Relaxed crystal structures

Fe6GaGe (Fm-3m), relaxed in r2SCAN:
{"group": "Fm-3m", "cell": {"a": 7.297}, "sites": [["Fe", "24d", 0, 0.25, 0.25], ["Ga", "4a", 0, 0, 0], ["Ge", "4b", 0.5, 0.5, 0.5]]}

Fe4GaAl3 (Cmmm), relaxed in r2SCAN:
{"group": "Cmmm", "cell": {"a": 5.594, "b": 7.061, "c": 5.238}, "sites": [["Fe", "8m", 0.25, 0.25, 0.2513], ["Ga", "2a", 0, 0, 0], ["Al", "2b", 0.5, 0, 0], ["Al", "2c", 0.5, 0, 0.5], ["Al", "2d", 0, 0, 0.5]]}

Ti4Fe9Ga3 (Pm-3m), relaxed in r2SCAN:
{"group": "Pm-3m", "cell": {"a": 5.947}, "sites": [["Fe", "8g", 0.2419, 0.2419, 0.2419], ["Fe", "1a", 0, 0, 0], ["Ga", "3c", 0, 0.5, 0.5], ["Ti", "3d", 0.5, 0, 0], ["Ti", "1b", 0.5, 0.5, 0.5]]}

Fe6Rh7Ga (R-3), relaxed in r2SCAN:
{"group": "R-3", "cell": {"a": 11.207, "c": 5.177}, "sites": [["Ga", "3a", 0, 0, 0], ["Rh", "3b", 0, 0, 0.5], ["Fe", "18f", 0.1425, 0.4282, 0.0021], ["Rh", "18f", 0.1427, 0.4284, 0.501]]}

Fe12Rh16Ga3 (Fm-3m), relaxed in r2SCAN:
{"group": "Fm-3m", "cell": {"a": 11.921}, "sites": [["Ga", "4b", 0.5, 0.5, 0.5], ["Ga", "8c", 0.25, 0.25, 0.25], ["Fe", "24d", 0, 0.25, 0.25], ["Fe", "24e", 0.2456, 0, 0], ["Rh", "32f", 0.1246, 0.1246, 0.1246], ["Rh", "32f", 0.3756, 0.3756, 0.3756]]}

Fe4Pd7Ga (Pmmm), relaxed in r2SCAN:
{"group": "Pmmm", "cell": {"a": 3.72, "b": 3.91, "c": 11.639}, "sites": [["Pd", "1a", 0, 0, 0], ["Fe", "2r", 0, 0.5, 0.1673], ["Fe", "2q", 0, 0, 0.3263], ["Ga", "1g", 0, 0.5, 0.5], ["Pd", "1f", 0.5, 0.5, 0], ["Pd", "2s", 0.5, 0, 0.1703], ["Pd", "2t", 0.5, 0.5, 0.334], ["Pd", "1d", 0.5, 0, 0.5]]}

Sc7Fe6Ga (R-3), relaxed in r2SCAN:
{"group": "R-3", "cell": {"a": 12.175, "c": 5.684}, "sites": [["Ga", "3a", 0, 0, 0], ["Sc", "3b", 0, 0, 0.5], ["Fe", "18f", 0.148, 0.4386, 0.0293], ["Sc", "18f", 0.1374, 0.4227, 0.5116]]}

Fe6Ru7Ga (R-3), relaxed in r2SCAN:
{"group": "R-3", "cell": {"a": 11.102, "c": 5.149}, "sites": [["Ga", "3a", 0, 0, 0], ["Ru", "3b", 0, 0, 0.5], ["Fe", "18f", 0.1432, 0.4291, 0.0024], ["Ru", "18f", 0.142, 0.4274, 0.5026]]}

Fe5Ni6Ga (P-3m1), relaxed in r2SCAN:
{"group": "P-3m1", "cell": {"a": 5.028, "c": 6.226}, "sites": [["Ga", "1a", 0, 0, 0], ["Fe", "3e", 0.5, 0, 0], ["Fe", "2d", "1/3", "2/3", 0.355], ["Ni", "6i", 0.8347, 0.1653, 0.3322]]}

Fe9Ni2Ga (P-3m1), relaxed in r2SCAN:
{"group": "P-3m1", "cell": {"a": 5.071, "c": 6.376}, "sites": [["Ga", "1a", 0, 0, 0], ["Fe", "3e", 0.5, 0, 0], ["Ni", "2d", "1/3", "2/3", 0.3302], ["Fe", "6i", 0.8322, 0.1678, 0.3358]]}
